Relaxed structures from a DFT study of Al(N(CH3)2)(Me-amd) adsorbed on Al/Ir-terminated IrAl(110)

They can include metastable forms and reference structures, such as a clean host or a free molecule. Learned potentials proposed many of the starting structures, and made any amorphous part.

A slab (Al57C6H15Ir56N3), relaxed in rev-vdW-DF2 with the first 56 atoms held:
137
Lattice="14.7277 0 0 -4.9092 12.1497 0 0 0 25" pbc="T T F"
Al 3.682 0 6
Al 11.046 0 6
Ir 1.227 0.868 6
Ir 8.591 0.868 6
Al 6.137 1.736 6
Al 13.5 1.736 6
Ir 3.682 2.603 6
Ir 11.046 2.603 6
Al 1.227 3.471 6
Al 8.591 3.471 6
Ir -1.227 4.339 6
Ir 6.137 4.339 6
Al 3.682 5.207 6
Al 11.046 5.207 6
Ir 1.227 6.075 6
Ir 8.591 6.075 6
Al -1.227 6.943 6
Al 6.137 6.943 6
Ir 3.682 7.811 6
Ir 11.046 7.811 6
Al 1.227 8.678 6
Al 8.591 8.678 6
Ir -1.227 9.546 6
Ir 6.137 9.546 6
Al -3.682 10.414 6
Al 3.682 10.414 6
Ir 1.227 11.282 6
Ir 8.591 11.282 6
Al 0 0 8.126
Al 7.364 0 8.126
Ir 4.909 0.868 8.126
Ir 12.273 0.868 8.126
Al 2.455 1.736 8.126
Al 9.819 1.736 8.126
Ir 0 2.603 8.126
Ir 7.364 2.603 8.126
Al 4.909 3.471 8.126
Al 12.273 3.471 8.126
Ir 2.455 4.339 8.126
Ir 9.819 4.339 8.126
Al 0 5.207 8.126
Al 7.364 5.207 8.126
Ir -2.455 6.075 8.126
Ir 4.909 6.075 8.126
Al 2.455 6.943 8.126
Al 9.819 6.943 8.126
Ir 0 7.811 8.126
Ir 7.364 7.811 8.126
Al -2.455 8.678 8.126
Al 4.909 8.678 8.126
Ir 2.455 9.546 8.126
Ir 9.819 9.546 8.126
Al 0 10.414 8.126
Al 7.364 10.414 8.126
Ir -2.455 11.282 8.126
Ir 4.909 11.282 8.126
Ir 1.227 0.869 10.2
Ir 8.593 0.868 10.198
Ir 3.684 2.602 10.197
Ir 11.056 2.59 10.194
Ir -1.219 4.343 10.2
Ir 6.139 4.338 10.194
Ir 1.231 6.077 10.197
Ir 8.588 6.076 10.193
Ir 3.681 7.812 10.196
Ir 11.049 7.804 10.196
Ir -1.232 9.548 10.198
Ir 6.137 9.549 10.197
Ir 1.221 11.279 10.198
Ir 8.582 11.293 10.193
Al 3.678 -0.001 10.273
Al 11.025 0.004 10.275
Al 6.14 1.734 10.266
Al 13.513 1.748 10.255
Al 1.234 3.474 10.269
Al 8.601 3.461 10.273
Al 3.686 5.207 10.269
Al 11.045 5.198 10.263
Al -1.226 6.944 10.271
Al 6.136 6.943 10.269
Al 1.226 8.679 10.269
Al 8.595 8.678 10.268
Al -3.689 10.412 10.267
Al 3.677 10.416 10.265
Ir 4.91 0.87 12.274
Ir 12.249 0.857 12.303
Ir 0.007 2.604 12.271
Ir 7.375 2.597 12.275
Ir 2.462 4.342 12.276
Ir 9.819 4.325 12.269
Ir 4.909 6.072 12.276
Ir 12.271 6.063 12.274
Ir 0.003 7.815 12.276
Ir 7.365 7.811 12.277
Ir 2.454 9.548 12.276
Ir 9.824 9.541 12.277
Ir -2.471 11.277 12.279
Ir 4.896 11.294 12.284
Al 7.367 0.008 12.477
Al 2.461 1.733 12.497
Al 12.254 3.443 12.465
Al 4.921 3.47 12.502
Al 0.005 5.213 12.496
Al 7.365 5.205 12.488
Al 2.457 6.945 12.507
Al 9.818 6.933 12.498
Al -2.455 8.668 12.507
Al 4.907 8.683 12.48
Al -0.007 10.418 12.503
Al 7.382 10.405 12.461
Al 9.788 12.141 12.492
Al 9.781 1.776 12.936
Al 11.617 0.433 14.615
N 10.062 1.54 14.955
H 11.227 3.308 15.204
H 3.847 12.026 15.166
H -0.365 2.108 15.457
H 6.834 8.859 15.526
H 5.231 9.622 15.475
C 8.953 0.849 15.645
H 8.028 1.45 15.594
H 9.511 3.486 15.636
C 10.372 2.795 15.671
N 6.784 10.985 15.699
N 13.063 0.546 15.899
H 0.466 0.63 15.974
C 6.221 9.675 15.95
C -0.427 1.254 16.149
C 7.929 11.424 16.249
H 9.465 9.963 16.357
H 9.205 0.672 16.706
H 10.624 2.587 16.727
H 6.086 9.489 17.03
C 8.857 10.571 17.05
H -0.382 1.647 17.18
H 8.299 9.877 17.692
H 9.534 11.174 17.666

A slab (Al57C6H15Ir56N3), relaxed in rev-vdW-DF2 with the first 56 atoms held:
137
Lattice="14.7277 0 0 -4.9092 12.1497 0 0 0 25" pbc="T T F"
Al 3.682 0 6
Al 11.046 0 6
Ir 1.227 0.868 6
Ir 8.591 0.868 6
Al 6.137 1.736 6
Al 13.5 1.736 6
Ir 3.682 2.603 6
Ir 11.046 2.603 6
Al 1.227 3.471 6
Al 8.591 3.471 6
Ir -1.227 4.339 6
Ir 6.137 4.339 6
Al 3.682 5.207 6
Al 11.046 5.207 6
Ir 1.227 6.075 6
Ir 8.591 6.075 6
Al -1.227 6.943 6
Al 6.137 6.943 6
Ir 3.682 7.811 6
Ir 11.046 7.811 6
Al 1.227 8.678 6
Al 8.591 8.678 6
Ir -1.227 9.546 6
Ir 6.137 9.546 6
Al -3.682 10.414 6
Al 3.682 10.414 6
Ir 1.227 11.282 6
Ir 8.591 11.282 6
Al 0 0 8.126
Al 7.364 0 8.126
Ir 4.909 0.868 8.126
Ir 12.273 0.868 8.126
Al 2.455 1.736 8.126
Al 9.819 1.736 8.126
Ir 0 2.603 8.126
Ir 7.364 2.603 8.126
Al 4.909 3.471 8.126
Al 12.273 3.471 8.126
Ir 2.455 4.339 8.126
Ir 9.819 4.339 8.126
Al 0 5.207 8.126
Al 7.364 5.207 8.126
Ir -2.455 6.075 8.126
Ir 4.909 6.075 8.126
Al 2.455 6.943 8.126
Al 9.819 6.943 8.126
Ir 0 7.811 8.126
Ir 7.364 7.811 8.126
Al -2.455 8.678 8.126
Al 4.909 8.678 8.126
Ir 2.455 9.546 8.126
Ir 9.819 9.546 8.126
Al 0 10.414 8.126
Al 7.364 10.414 8.126
Ir -2.455 11.282 8.126
Ir 4.909 11.282 8.126
Ir 1.217 0.881 10.194
Ir 8.589 0.869 10.197
Ir 3.68 2.604 10.198
Ir 11.046 2.602 10.2
Ir -1.218 4.327 10.193
Ir 6.143 4.342 10.198
Ir 1.227 6.072 10.197
Ir 8.595 6.073 10.198
Ir 3.683 7.809 10.196
Ir 11.043 7.817 10.196
Ir -1.224 9.545 10.194
Ir 6.133 9.544 10.197
Ir 1.225 11.283 10.194
Ir 8.583 11.278 10.2
Al 3.672 0.011 10.273
Al 6.133 1.737 10.266
Al 13.487 1.724 10.254
Al 1.249 3.467 10.275
Al 8.595 3.472 10.273
Al 3.687 5.205 10.265
Al 11.053 5.209 10.267
Al -1.231 6.943 10.268
Al 6.138 6.942 10.269
Al 1.228 8.678 10.269
Al 8.59 8.677 10.271
Al -3.681 10.423 10.263
Al 3.678 10.415 10.269
Al 6.13 12.147 10.269
Ir 4.898 0.874 12.275
Ir 12.266 0.867 12.271
Ir 0.023 2.614 12.303
Ir 7.363 2.602 12.274
Ir 2.468 4.327 12.284
Ir 9.835 4.345 12.279
Ir 4.91 6.073 12.276
Ir 12.267 6.08 12.277
Ir -0.001 7.809 12.277
Ir 7.361 7.806 12.276
Ir 2.455 9.549 12.276
Ir 9.82 9.558 12.274
Ir -2.455 11.296 12.269
Ir 4.902 11.279 12.276
Al 0.019 0.028 12.465
Al 7.352 0.001 12.502
Al 9.813 1.739 12.497
Al 4.907 3.463 12.477
Al 12.304 3.48 12.493
Al -0.018 5.216 12.461
Al 7.371 5.203 12.503
Al 2.457 6.938 12.481
Al 9.819 6.953 12.507
Al -2.454 8.688 12.498
Al 4.907 8.676 12.507
Al -0.001 10.416 12.488
Al 7.359 10.408 12.496
Al 2.491 1.696 12.937
Al 0.65 3.032 14.617
N 2.209 1.931 14.955
H 1.049 0.159 15.204
H 3.509 3.598 15.168
H 12.632 1.347 15.428
H 2.099 6.004 15.484
H 0.489 6.75 15.544
H 4.243 2.027 15.595
C 3.315 2.625 15.646
H -2.145 12.136 15.639
C 1.902 0.675 15.673
N 0.561 4.624 15.708
N -0.796 2.902 15.898
H 11.804 2.801 16.012
C 1.111 5.938 15.963
C 12.703 2.177 16.148
C -0.58 4.173 16.257
H -2.103 5.647 16.381
H 1.647 0.883 16.727
H 3.063 2.8 16.707
H 1.248 6.121 17.042
C -1.511 5.014 17.066
H 12.682 1.749 17.165
H 12.527 4.403 17.658
H -0.954 5.685 17.733

A slab (Al57C6H15Ir56N3), relaxed in rev-vdW-DF2 with the first 56 atoms held:
137
Lattice="14.7277 0 0 -4.9092 12.1497 0 0 0 25" pbc="T T F"
Al 3.682 0 6
Al 11.046 0 6
Ir 1.227 0.868 6
Ir 8.591 0.868 6
Al 6.137 1.736 6
Al 13.5 1.736 6
Ir 3.682 2.603 6
Ir 11.046 2.603 6
Al 1.227 3.471 6
Al 8.591 3.471 6
Ir -1.227 4.339 6
Ir 6.137 4.339 6
Al 3.682 5.207 6
Al 11.046 5.207 6
Ir 1.227 6.075 6
Ir 8.591 6.075 6
Al -1.227 6.943 6
Al 6.137 6.943 6
Ir 3.682 7.811 6
Ir 11.046 7.811 6
Al 1.227 8.678 6
Al 8.591 8.678 6
Ir -1.227 9.546 6
Ir 6.137 9.546 6
Al -3.682 10.414 6
Al 3.682 10.414 6
Ir 1.227 11.282 6
Ir 8.591 11.282 6
Al 0 0 8.126
Al 7.364 0 8.126
Ir 4.909 0.868 8.126
Ir 12.273 0.868 8.126
Al 2.455 1.736 8.126
Al 9.819 1.736 8.126
Ir 0 2.603 8.126
Ir 7.364 2.603 8.126
Al 4.909 3.471 8.126
Al 12.273 3.471 8.126
Ir 2.455 4.339 8.126
Ir 9.819 4.339 8.126
Al 0 5.207 8.126
Al 7.364 5.207 8.126
Ir -2.455 6.075 8.126
Ir 4.909 6.075 8.126
Al 2.455 6.943 8.126
Al 9.819 6.943 8.126
Ir 0 7.811 8.126
Ir 7.364 7.811 8.126
Al -2.455 8.678 8.126
Al 4.909 8.678 8.126
Ir 2.455 9.546 8.126
Ir 9.819 9.546 8.126
Al 0 10.414 8.126
Al 7.364 10.414 8.126
Ir -2.455 11.282 8.126
Ir 4.909 11.282 8.126
Ir 1.22 0.888 10.195
Ir 8.592 0.865 10.196
Ir 3.681 2.604 10.197
Ir 11.067 2.568 10.216
Ir -1.212 4.327 10.196
Ir 6.136 4.335 10.195
Ir 1.229 6.075 10.197
Ir 8.588 6.076 10.194
Ir 3.684 7.809 10.194
Ir 11.044 7.814 10.191
Ir -1.222 9.543 10.192
Ir 6.133 9.549 10.195
Ir 1.227 11.285 10.195
Ir 8.565 11.313 10.217
Al 3.681 0 10.261
Al 6.134 1.734 10.272
Al 13.49 1.729 10.309
Al 1.243 3.483 10.26
Al 8.591 3.471 10.265
Al 3.683 5.207 10.267
Al 11.046 5.21 10.265
Al -1.227 6.942 10.263
Al 6.135 6.94 10.27
Al 1.228 8.678 10.274
Al 8.589 8.678 10.265
Al -3.679 10.415 10.267
Al 3.677 10.412 10.262
Al 6.131 12.146 10.314
Ir 4.893 0.862 12.277
Ir -0.008 2.599 12.342
Ir 7.358 2.606 12.276
Ir 2.456 4.342 12.276
Ir 9.814 4.339 12.268
Ir -2.452 6.099 12.269
Ir 4.905 6.067 12.275
Ir -0.005 7.8 12.279
Ir 7.362 7.803 12.277
Ir 2.459 9.55 12.276
Ir 9.81 9.546 12.268
Ir -2.427 11.28 12.27
Ir 4.871 11.255 12.29
Al 9.79 1.729 12.443
Al 12.269 3.533 12.399
Al 7.343 10.39 12.443
Al -4.85 12.131 12.403
Al 7.337 0.001 12.513
Ir 12.271 0.871 12.466
Al 2.444 1.736 12.508
Al 4.908 3.463 12.502
Al -0.004 5.2 12.509
Al 7.361 5.207 12.507
Al 9.819 6.942 12.505
Al 2.452 6.951 12.503
Al -2.458 8.691 12.506
Al 4.902 8.655 12.515
Al 0.012 10.401 12.511
Al -0.71 2.154 14.613
N 12.468 0.991 14.708
H 11.098 2.605 14.989
H 8.732 11.372 14.966
H 10.407 0.979 15.266
H 6.981 11.159 15.254
C 11.31 1.603 15.392
C 7.832 11.853 15.38
H -2.058 5.117 15.536
H 1.782 0.137 15.665
N 0.544 1.77 16.029
N -0.802 3.517 15.98
H 2.657 1.573 16.228
H -0.51 5.613 16.241
C 1.724 0.995 16.349
C -1.3 4.843 16.283
H 11.52 1.701 16.474
H 7.992 12.018 16.462
C 0.257 2.958 16.581
H 1.888 4.183 17.185
H -1.775 4.888 17.279
H 1.693 0.601 17.381
C 1.07 3.609 17.653
H 0.466 4.306 18.246
H 1.524 2.862 18.316

A slab (Al57C6H15Ir56N3), relaxed in rev-vdW-DF2 with the first 56 atoms held:
137
Lattice="14.7277 0 0 -4.9092 12.1497 0 0 0 25" pbc="T T F"
Al 3.682 0 6
Al 11.046 0 6
Ir 1.227 0.868 6
Ir 8.591 0.868 6
Al 6.137 1.736 6
Al 13.5 1.736 6
Ir 3.682 2.603 6
Ir 11.046 2.603 6
Al 1.227 3.471 6
Al 8.591 3.471 6
Ir -1.227 4.339 6
Ir 6.137 4.339 6
Al 3.682 5.207 6
Al 11.046 5.207 6
Ir 1.227 6.075 6
Ir 8.591 6.075 6
Al -1.227 6.943 6
Al 6.137 6.943 6
Ir 3.682 7.811 6
Ir 11.046 7.811 6
Al 1.227 8.678 6
Al 8.591 8.678 6
Ir -1.227 9.546 6
Ir 6.137 9.546 6
Al -3.682 10.414 6
Al 3.682 10.414 6
Ir 1.227 11.282 6
Ir 8.591 11.282 6
Al 0 0 8.126
Al 7.364 0 8.126
Ir 4.909 0.868 8.126
Ir 12.273 0.868 8.126
Al 2.455 1.736 8.126
Al 9.819 1.736 8.126
Ir 0 2.603 8.126
Ir 7.364 2.603 8.126
Al 4.909 3.471 8.126
Al 12.273 3.471 8.126
Ir 2.455 4.339 8.126
Ir 9.819 4.339 8.126
Al 0 5.207 8.126
Al 7.364 5.207 8.126
Ir -2.455 6.075 8.126
Ir 4.909 6.075 8.126
Al 2.455 6.943 8.126
Al 9.819 6.943 8.126
Ir 0 7.811 8.126
Ir 7.364 7.811 8.126
Al -2.455 8.678 8.126
Al 4.909 8.678 8.126
Ir 2.455 9.546 8.126
Ir 9.819 9.546 8.126
Al 0 10.414 8.126
Al 7.364 10.414 8.126
Ir -2.455 11.282 8.126
Ir 4.909 11.282 8.126
Ir 1.219 0.88 10.193
Ir 8.589 0.867 10.197
Ir 3.679 2.604 10.196
Ir 11.04 2.598 10.2
Ir -1.218 4.326 10.195
Ir 6.136 4.339 10.196
Ir 1.227 6.073 10.198
Ir 8.595 6.072 10.197
Ir 3.689 7.814 10.197
Ir 11.045 7.816 10.194
Ir -1.226 9.541 10.193
Ir 6.139 9.546 10.197
Ir 1.227 11.282 10.197
Ir 8.59 11.282 10.2
Al 6.134 1.734 10.268
Al 13.485 1.728 10.254
Al 1.23 3.493 10.275
Al 8.59 3.472 10.271
Al 3.682 5.212 10.265
Al 11.054 5.206 10.263
Al -1.22 6.93 10.274
Al 6.14 6.941 10.27
Al 1.229 8.676 10.266
Al 8.594 8.678 10.273
Al -3.68 10.42 10.267
Al 3.682 10.415 10.269
Al -1.23 12.144 10.267
Al 6.132 12.146 10.268
Ir 4.905 0.865 12.276
Ir 12.27 0.863 12.27
Ir 0.017 2.623 12.302
Ir 7.36 2.601 12.274
Ir 9.829 4.341 12.273
Ir 2.449 4.354 12.284
Ir -2.443 6.069 12.269
Ir 4.91 6.073 12.276
Ir 0.007 7.798 12.275
Ir 7.366 7.804 12.276
Ir 2.455 9.549 12.274
Ir 9.826 9.556 12.279
Ir -2.451 11.276 12.276
Ir 4.907 11.279 12.276
Al 0.018 0.025 12.49
Al 2.456 1.716 12.461
Al 9.812 1.736 12.497
Al 4.903 3.472 12.483
Al 12.305 3.481 12.466
Al 7.369 5.202 12.504
Al 2.45 6.944 12.477
Al 9.83 6.947 12.498
Al -2.448 8.675 12.49
Al 4.909 8.676 12.505
Al -0.001 10.403 12.502
Al 7.365 10.406 12.496
Al 2.451 12.148 12.507
Al -0.025 5.255 12.935
Al 0.625 3.075 14.615
N 0.108 4.911 14.954
H 12.778 4.415 15.208
H 2.116 5.576 15.161
H 12.851 1.046 15.435
H 4.085 1.692 15.527
H 3.91 3.458 15.481
C 1.135 5.72 15.643
H -1.535 6.087 15.643
H 0.884 6.795 15.592
N 2.101 2.459 15.7
C -1.176 5.044 15.675
N 0.027 1.748 15.893
C 3.524 2.544 15.953
H 9.048 11.921 15.978
C 13.668 0.824 16.139
C 1.299 1.528 16.245
H -2.761 11.735 16.343
H -1.063 4.734 16.729
H 1.218 5.423 16.703
C 1.787 0.362 17.04
H 3.743 2.605 17.033
H 13.271 0.924 17.164
H 2.631 0.647 17.681
H -3.919 12.079 17.656
